Relaxed structures: Pm-3m BaNbO3(111) on Fm-3m PrH2(111)

4 cells of BaNbO3(111) on 9 of PrH2(111), with [01-1] along [10-1]; the film is strained by +1.7% and +1.7% in the plane and −1.3% along its normal. The learned potential PET-MAD placed the film on the substrate, for up to three pairs of terminations. DFT then relaxed up to 6 Å on each side of the interface, with the rest of the substrate held and the rest of the film rigid, and the same atoms of each slab alone.

The interface (20 Ba, 72 H, 20 Nb, 60 O and 36 Pr atoms), relaxed in r2SCAN+rVV10:
208
Lattice="11.7554 0 0 -5.8777 10.1805 0 0 0 38.4" pbc="T T F"
H -0.004 2.262 7.265
H 3.914 2.262 7.265
H 7.833 2.262 7.265
H -1.963 5.655 7.265
H 1.955 5.655 7.265
H 5.873 5.655 7.265
H -3.923 9.049 7.265
H -0.004 9.049 7.265
H 3.914 9.049 7.265
Pr 1.957 3.391 8.208
Pr 5.875 3.391 8.208
Pr 9.794 3.391 8.208
Pr -0.003 6.784 8.208
Pr 3.916 6.784 8.208
Pr 7.834 6.784 8.208
Pr -1.962 10.178 8.208
Pr 1.957 10.178 8.208
Pr 5.875 10.178 8.208
H 1.95 1.128 8.982
H 5.869 1.128 8.982
H 9.787 1.128 8.982
H -0.009 4.521 8.982
H 3.909 4.521 8.982
H 7.828 4.521 8.982
H -1.968 7.915 8.982
H 1.95 7.915 8.982
H 5.869 7.915 8.982
H -0.001 0.001 10.549
H 3.918 0.001 10.549
H 7.836 0.001 10.549
H -1.96 3.395 10.549
H 1.958 3.395 10.549
H 5.877 3.395 10.549
H -3.919 6.788 10.549
H -0.001 6.788 10.549
H 3.918 6.788 10.549
Pr 1.96 1.13 11.43
Pr 5.878 1.13 11.43
Pr 9.797 1.13 11.43
Pr 0.001 4.524 11.43
Pr 3.919 4.524 11.43
Pr 7.838 4.524 11.43
Pr -1.959 7.917 11.43
Pr 1.96 7.917 11.43
Pr 5.878 7.917 11.43
H 0 2.262 12.287
H 3.919 2.262 12.287
H 7.837 2.262 12.287
H -1.959 5.656 12.287
H 1.959 5.656 12.287
H 5.878 5.656 12.287
H -3.918 9.049 12.287
H 0 9.049 12.287
H 3.918 9.049 12.287
H 1.962 1.13 13.82
H 5.904 1.119 13.838
H 9.781 1.119 13.835
H 0.004 4.546 13.835
H 3.921 4.548 13.838
H -1.934 7.904 13.839
H 5.859 7.905 13.839
H 7.842 4.523 13.854
H 1.961 7.918 13.857
Pr -0.008 2.269 14.616
Pr 3.938 2.265 14.613
Pr -3.91 9.032 14.613
Pr 7.84 2.234 14.694
Pr -1.932 5.669 14.694
Pr 1.961 5.672 14.682
Pr 5.855 5.67 14.695
Pr 0.012 9.043 14.679
Pr 3.907 9.041 14.681
H 1.966 3.416 15.355
H -1.935 10.167 15.363
H 5.863 10.166 15.353
H 5.904 3.405 15.501
H 9.777 3.407 15.498
H 7.841 6.759 15.5
H 0.03 6.804 15.629
H 3.896 6.801 15.627
H 1.961 10.147 15.628
H -0.021 2.279 17.03
H 3.953 2.279 17.035
H -3.913 9.013 17.037
H 1.965 5.755 17.095
H 0.09 8.998 17.095
H 3.84 8.998 17.094
H 7.843 2.237 17.157
H -1.933 5.667 17.154
H 5.865 5.666 17.158
Pr 0.034 0.021 17.667
Pr 3.891 0.019 17.685
Pr 1.962 3.359 17.67
Pr -1.939 3.385 17.809
Pr 5.878 3.384 17.817
Pr -3.908 6.792 17.82
Pr 0.055 6.808 18.044
Pr 3.883 6.81 18.049
Pr 1.97 10.123 18.041
H 1.958 1.135 18.465
H 7.844 4.512 18.672
H 1.967 7.915 18.849
H 5.404 1.06 19.217
H 10.306 1.076 19.219
H 0.311 4.131 19.219
H 3.618 4.16 19.206
H -2.129 8.379 19.223
H 6.055 8.376 19.21
Nb 1.968 4.61 20.541
Nb -0.901 9.581 20.55
Nb 4.84 9.583 20.541
Nb 7.845 4.538 20.554
O 0.494 0.275 21.485
O 3.463 0.275 21.485
O 6.422 0.265 21.545
O 9.287 0.258 21.538
O 1.98 2.847 21.484
O 0.512 5.421 21.539
O -0.924 7.899 21.546
Ba -0.915 2.803 21.566
Ba 4.872 2.812 21.57
O 7.859 2.834 21.557
O -2.436 5.369 21.568
O 3.436 5.416 21.554
O 6.384 5.376 21.559
Ba 1.984 7.917 21.64
O 4.877 7.91 21.555
Ba -3.906 7.97 21.569
Nb 1.976 1.134 22.605
Nb 7.855 1.136 22.68
Nb -0.961 6.224 22.684
Nb 4.908 6.229 22.685
O 0.508 1.983 23.831
O 3.458 1.985 23.832
O -3.898 9.607 23.833
O 6.369 1.991 23.861
O 9.351 1.988 23.862
O -0.952 4.503 23.864
Ba 1.986 4.509 23.94
O 4.915 4.5 23.866
O -2.445 7.084 23.863
O 0.524 7.076 23.891
O 3.441 7.077 23.892
O 6.41 7.085 23.866
Ba -0.966 9.621 23.941
O 1.98 9.603 23.89
Ba 4.936 9.62 23.94
Ba 7.856 4.526 23.959
Nb -0.955 2.828 25.021
Nb 4.92 2.829 25.021
Nb -3.897 7.919 25.021
Nb 1.982 7.919 25.042
Ba 1.984 1.13 26.186
O 4.923 1.13 26.186
Ba 7.862 1.13 26.186
O 10.801 1.13 26.186
O 0.515 3.675 26.186
O 3.454 3.675 26.186
O 6.393 3.675 26.186
O 9.331 3.675 26.186
Ba -0.955 6.221 26.186
O 1.984 6.221 26.186
Ba 4.923 6.221 26.186
O 7.862 6.221 26.186
O -2.424 8.766 26.186
O 0.515 8.766 26.186
O 3.454 8.766 26.186
O 6.393 8.766 26.186
Nb 1.984 4.525 27.431
Nb 7.861 4.525 27.431
Nb -0.955 9.615 27.431
Nb 4.922 9.615 27.431
O 0.518 0.188 28.448
O 6.396 0.188 28.448
O 3.533 0.33 28.449
O 9.411 0.33 28.449
O 1.901 2.868 28.442
O 7.778 2.868 28.442
O -2.421 5.278 28.448
O 3.457 5.278 28.448
O 0.594 5.42 28.449
O 6.472 5.42 28.449
O -1.038 7.958 28.442
O 4.839 7.958 28.442
Ba -0.956 2.832 28.734
Ba 4.922 2.832 28.734
Ba -3.895 7.923 28.734
Ba 1.983 7.923 28.734
Nb 1.98 1.136 29.928
Nb 7.858 1.136 29.928
Nb -0.959 6.226 29.928
Nb 4.919 6.226 29.928
O 0.442 1.729 30.737
O 6.32 1.729 30.737
O 3.267 2.17 30.732
O 9.144 2.17 30.732
O -0.7 4.599 30.736
O 5.178 4.599 30.736
O -2.497 6.819 30.737
O 3.381 6.819 30.737
O 0.328 7.26 30.732
O 6.205 7.26 30.732
O -3.638 9.689 30.736
O 2.239 9.689 30.736
Ba 1.976 4.536 31.039
Ba 7.854 4.536 31.039
Ba -0.962 9.626 31.039
Ba 4.915 9.626 31.039

The strained slab of Pm-3m BaNbO3(111) alone (20 Ba, 20 Nb and 60 O atoms), relaxed in r2SCAN+rVV10:
100
Lattice="11.7554 0 0 -5.8777 10.1805 0 0 0 24" pbc="T T F"
Nb 1.978 4.529 6.855
Nb 7.855 4.529 6.855
Nb -0.961 9.619 6.855
Nb 4.917 9.619 6.855
O 0.541 0.318 7.537
O 3.411 0.306 7.544
O 6.419 0.317 7.538
O 9.288 0.306 7.544
O 1.971 2.789 7.54
O 7.848 2.788 7.539
O -2.398 5.408 7.538
O 0.472 5.396 7.544
O 3.48 5.408 7.537
O 6.349 5.396 7.544
O -0.968 7.879 7.539
O 4.91 7.879 7.539
Ba -0.96 2.832 7.77
Ba 4.917 2.832 7.77
Ba -3.899 7.922 7.77
Ba 1.978 7.922 7.77
Nb 1.978 1.135 8.804
Nb 7.855 1.135 8.804
Nb -0.961 6.225 8.804
Nb 4.916 6.225 8.804
O 0.507 1.984 9.939
O 3.458 1.986 9.938
O 6.384 1.984 9.939
O 9.335 1.986 9.938
O -0.96 4.516 9.938
O 4.917 4.516 9.938
O -2.432 7.074 9.939
O 0.519 7.077 9.938
O 3.445 7.074 9.939
O 6.397 7.077 9.938
O -3.899 9.607 9.938
O 1.978 9.607 9.938
Ba 1.982 4.525 10.128
Ba 7.859 4.525 10.128
Ba -0.957 9.615 10.128
Ba 4.92 9.615 10.128
Nb -0.958 2.829 11.143
Nb 4.92 2.829 11.143
Nb -3.896 7.919 11.143
Nb 1.981 7.919 11.143
Ba 1.984 1.131 12.3
O 4.922 1.131 12.3
Ba 7.861 1.131 12.3
O 10.8 1.131 12.3
O 0.514 3.676 12.3
O 3.453 3.676 12.3
O 6.392 3.676 12.3
O 9.331 3.676 12.3
Ba -0.955 6.221 12.3
O 1.984 6.221 12.3
Ba 4.923 6.221 12.3
O 7.861 6.221 12.3
O -2.425 8.766 12.3
O 0.514 8.766 12.3
O 3.453 8.766 12.3
O 6.392 8.766 12.3
Nb 1.983 4.525 13.546
Nb 7.861 4.525 13.546
Nb -0.956 9.615 13.546
Nb 4.922 9.615 13.546
O 0.517 0.188 14.562
O 6.395 0.188 14.562
O 3.532 0.33 14.563
O 9.41 0.33 14.563
O 1.9 2.868 14.557
O 7.778 2.868 14.557
O -2.422 5.279 14.562
O 3.456 5.279 14.562
O 0.594 5.42 14.563
O 6.471 5.42 14.563
O -1.039 7.958 14.557
O 4.839 7.958 14.557
Ba -0.957 2.833 14.848
Ba 4.921 2.833 14.848
Ba -3.895 7.923 14.848
Ba 1.982 7.923 14.848
Nb 1.98 1.136 16.042
Nb 7.857 1.136 16.042
Nb -0.959 6.227 16.042
Nb 4.918 6.227 16.042
O 3.266 2.17 16.846
O 9.143 2.17 16.846
O 0.327 7.26 16.846
O 6.205 7.26 16.846
O 0.441 1.729 16.851
O 6.319 1.729 16.851
O -0.7 4.599 16.851
O 5.178 4.599 16.851
O -2.498 6.819 16.851
O 3.38 6.819 16.851
O -3.639 9.689 16.851
O 2.239 9.689 16.851
Ba 1.976 4.536 17.153
Ba 7.853 4.536 17.153
Ba -0.963 9.627 17.153
Ba 4.915 9.627 17.153

The interface (20 Ba, 72 H, 20 Nb, 60 O and 36 Pr atoms), relaxed in r2SCAN+rVV10:
208
Lattice="11.7554 0 0 -5.8777 10.1805 0 0 0 38.4" pbc="T T F"
H -0.004 2.262 7.534
H 3.914 2.262 7.534
H 7.833 2.262 7.534
H -1.963 5.655 7.534
H 1.955 5.655 7.534
H 5.873 5.655 7.534
H -3.923 9.049 7.534
H -0.004 9.049 7.534
H 3.914 9.049 7.534
Pr 1.957 3.391 8.476
Pr 5.875 3.391 8.476
Pr 9.794 3.391 8.476
Pr -0.003 6.784 8.476
Pr 3.916 6.784 8.476
Pr 7.834 6.784 8.476
Pr -1.962 10.178 8.476
Pr 1.957 10.178 8.476
Pr 5.875 10.178 8.476
H 1.95 1.128 9.251
H 5.869 1.128 9.251
H 9.787 1.128 9.251
H -0.009 4.521 9.251
H 3.909 4.521 9.251
H 7.828 4.521 9.251
H -1.968 7.915 9.251
H 1.95 7.915 9.251
H 5.869 7.915 9.251
H -0.001 0.001 10.818
H 3.918 0.001 10.818
H 7.836 0.001 10.818
H -1.96 3.395 10.818
H 1.958 3.395 10.818
H 5.877 3.395 10.818
H -3.919 6.788 10.818
H -0.001 6.788 10.818
H 3.918 6.788 10.818
Pr 1.96 1.13 11.698
Pr 5.878 1.13 11.698
Pr 9.797 1.13 11.698
Pr 0.001 4.524 11.698
Pr 3.919 4.524 11.698
Pr 7.838 4.524 11.698
Pr -1.959 7.917 11.698
Pr 1.96 7.917 11.698
Pr 5.878 7.917 11.698
H 0 2.262 12.556
H 3.919 2.262 12.556
H 7.837 2.262 12.556
H -1.959 5.656 12.556
H 1.959 5.656 12.556
H 5.878 5.656 12.556
H -3.918 9.049 12.556
H 0 9.049 12.556
H 3.918 9.049 12.556
H 1.955 1.128 14.074
H 5.904 1.12 14.105
H 9.765 1.121 14.105
H -0.014 4.536 14.072
H 3.923 4.535 14.074
H 1.956 7.956 14.105
H 7.835 4.546 14.155
H -1.976 7.915 14.155
H 5.885 7.918 14.158
Pr 3.953 2.246 14.823
Pr -0.043 2.251 14.825
Pr 7.832 2.26 14.837
Pr 1.951 5.706 14.825
Pr 0.003 9.061 14.836
Pr 3.902 9.063 14.837
Pr -1.938 5.648 14.991
Pr 5.845 5.645 14.986
Pr -3.921 9.09 14.986
H 1.955 3.401 15.274
H 5.937 3.342 15.828
H 9.725 3.343 15.828
H 0.013 6.882 15.827
H 3.896 6.882 15.825
H -1.88 10.163 15.829
H 5.788 10.16 15.826
H 7.83 0.009 15.938
H -3.924 6.796 15.916
H -0.037 2.259 17.244
H 3.943 2.259 17.244
H 1.953 5.707 17.245
H -1.95 5.661 17.444
H 5.85 5.66 17.439
H -3.927 9.087 17.439
Pr 1.953 3.408 17.469
H 5.881 1.141 17.918
H 9.777 1.142 17.912
H 1.95 7.948 17.915
Pr 0.104 0.162 18.245
Pr -1.784 3.432 18.249
Pr 0.064 6.634 18.249
Pr 3.84 6.635 18.245
Pr 3.8 0.16 18.25
Pr 5.69 3.433 18.25
H 7.829 2.35 18.482
H -0.067 9.032 18.482
H 3.97 9.032 18.474
H 1.953 1.499 18.648
H 3.607 4.365 18.647
H 7.83 4.513 18.578
Pr -3.927 6.806 18.584
H -1.941 7.949 18.578
H 5.843 7.95 18.576
H 0.301 4.363 18.652
Pr 7.831 0.018 18.966
O 0.278 0.807 20.621
O 3.623 0.81 20.62
O -1.145 3.274 20.623
O 5.043 3.273 20.621
O -2.563 6.023 20.648
O 6.467 6.025 20.645
O 0.528 6.169 20.622
O 3.374 6.169 20.621
O -3.928 8.382 20.642
Ba 1.952 3.417 20.71
O 6.391 0.854 20.784
O 9.266 0.856 20.781
O 1.949 8.544 20.784
Ba 4.912 8.493 20.948
Ba 7.829 3.443 20.951
Ba -1.01 8.493 20.951
Nb 4.945 1.688 21.696
Nb 10.719 1.688 21.696
Nb 1.954 6.868 21.697
Nb -3.923 6.809 21.767
Ba 1.952 0.041 22.778
Ba -0.97 5.104 22.78
Ba 4.876 5.105 22.779
O 0.484 2.572 22.923
O 3.413 2.573 22.927
O 1.95 5.111 22.924
Ba 7.83 0.024 22.96
O 7.827 5.125 23.049
O -2.468 7.657 23.048
O 6.366 7.657 23.05
O 4.88 0.03 23.057
O 10.774 0.029 23.056
O 6.35 2.575 23.057
O 9.304 2.575 23.06
O 0.479 7.651 23.06
O 3.42 7.651 23.056
Nb 1.955 3.415 24.147
Nb 7.833 3.418 24.234
Nb -0.986 8.504 24.234
Nb 4.896 8.505 24.234
Ba -0.969 1.731 25.268
O 1.954 1.73 25.301
Ba 4.87 1.732 25.266
O 0.496 4.258 25.306
O 3.414 4.259 25.302
Ba -3.926 6.811 25.294
Ba 1.952 6.789 25.268
O 7.832 1.729 25.362
O -2.461 4.264 25.356
O 6.371 4.263 25.359
O -0.989 6.816 25.355
O 4.896 6.816 25.355
O -5.397 9.348 25.355
O -2.449 9.348 25.359
O 0.477 9.349 25.363
O 3.433 9.349 25.365
Nb 1.96 0.019 26.504
Nb 7.838 0.019 26.504
Nb -0.979 5.109 26.504
Nb 4.899 5.109 26.504
Ba 1.959 3.411 27.565
Ba 7.837 3.411 27.565
Ba -0.98 8.501 27.565
Ba 4.898 8.501 27.565
O 0.495 0.864 27.701
O 3.426 0.866 27.699
O 6.373 0.864 27.701
O 9.303 0.866 27.699
O -0.977 3.42 27.701
O 4.901 3.42 27.701
O -2.443 5.955 27.701
O 0.487 5.956 27.699
O 3.434 5.955 27.701
O 6.364 5.956 27.699
O -3.916 8.51 27.701
O 1.962 8.51 27.701
Nb -0.98 1.716 28.834
Nb 4.898 1.716 28.834
Nb -3.918 6.806 28.834
Nb 1.959 6.806 28.834
Ba 1.957 0.019 29.848
Ba 7.835 0.019 29.848
Ba -0.982 5.109 29.848
Ba 4.896 5.109 29.848
O 4.891 0.052 30.123
O 10.769 0.052 30.123
O 0.461 2.544 30.133
O 3.45 2.549 30.119
O 6.339 2.544 30.133
O 9.328 2.549 30.119
O 1.952 5.142 30.123
O 7.83 5.142 30.123
O -2.478 7.634 30.133
O 0.511 7.639 30.119
O 3.4 7.634 30.133
O 6.389 7.639 30.119
Nb 1.957 3.416 30.809
Nb 7.835 3.416 30.809
Nb -0.982 8.506 30.809
Nb 4.896 8.506 30.809

The strained slab of Pm-3m BaNbO3(111) alone (20 Ba, 20 Nb and 60 O atoms), relaxed in r2SCAN+rVV10:
100
Lattice="11.7554 0 0 -5.8777 10.1805 0 0 0 24" pbc="T T F"
Ba 1.95 3.439 6.905
Ba 7.821 3.427 6.905
Ba -0.989 8.533 6.905
Ba 4.879 8.521 6.905
O 0.305 0.719 7.137
O 6.186 0.736 7.137
O 3.362 1.118 7.137
O 9.24 1.118 7.138
O -0.759 3.364 7.136
O 5.104 3.371 7.138
O -2.639 5.806 7.137
O 3.244 5.823 7.136
O 0.42 6.21 7.137
O 6.297 6.214 7.138
O -3.696 8.454 7.136
O 2.165 8.46 7.138
Nb -0.989 1.735 7.95
Nb -3.93 6.825 7.949
Nb 4.884 1.741 7.952
Nb 1.943 6.83 7.951
Ba 1.948 0.039 9.136
Ba 7.824 0.043 9.139
Ba -0.993 5.129 9.135
Ba 4.884 5.133 9.138
O 10.681 0 9.43
O 0.553 2.534 9.428
O 6.429 2.539 9.428
O 3.421 2.674 9.43
O 9.296 2.678 9.427
O 1.866 5.087 9.426
O 7.741 5.09 9.43
O -2.384 7.624 9.428
O 3.492 7.629 9.427
O 0.483 7.764 9.431
O 6.359 7.769 9.429
O -1.072 10.177 9.425
Nb 1.946 3.433 10.481
Nb 7.824 3.434 10.481
Nb -0.992 8.523 10.481
Nb 4.886 8.524 10.481
Ba -0.993 1.736 11.596
Ba 4.886 1.736 11.596
Ba -3.931 6.827 11.596
Ba 1.947 6.826 11.596
O 1.974 1.753 11.72
O 7.851 1.754 11.719
O 0.476 4.25 11.718
O 6.354 4.25 11.72
O 3.386 4.297 11.72
O 9.264 4.297 11.72
O -0.965 6.844 11.72
O 4.912 6.844 11.718
O -2.463 9.34 11.718
O 3.415 9.34 11.72
O 0.447 9.387 11.72
O 6.325 9.387 11.721
Nb 1.948 0.038 12.853
Nb 7.826 0.038 12.853
Nb -0.991 5.129 12.853
Nb 4.887 5.129 12.853
Ba 1.947 3.43 13.915
Ba 7.825 3.43 13.915
Ba -0.992 8.52 13.915
Ba 4.886 8.52 13.915
O 3.414 0.885 14.049
O 9.291 0.885 14.049
O 0.475 5.975 14.049
O 6.353 5.975 14.049
O 0.483 0.883 14.051
O 6.361 0.883 14.051
O -0.989 3.439 14.05
O 4.889 3.439 14.05
O -2.455 5.974 14.051
O 3.422 5.974 14.051
O -3.928 8.529 14.05
O 1.95 8.529 14.05
Nb -0.992 1.735 15.184
Nb 4.886 1.735 15.184
Nb -3.93 6.826 15.184
Nb 1.947 6.826 15.184
Ba 1.945 0.038 16.198
Ba 7.823 0.038 16.198
Ba -0.994 5.128 16.198
Ba 4.884 5.128 16.198
O 4.879 0.071 16.473
O 10.757 0.071 16.473
O 0.449 2.563 16.483
O 3.438 2.568 16.469
O 6.327 2.563 16.483
O 9.316 2.568 16.469
O 1.94 5.161 16.473
O 7.818 5.161 16.473
O -2.49 7.653 16.483
O 0.499 7.658 16.469
O 3.388 7.653 16.483
O 6.377 7.658 16.469
Nb 1.945 3.435 17.159
Nb 7.823 3.435 17.159
Nb -0.994 8.525 17.159
Nb 4.884 8.525 17.159
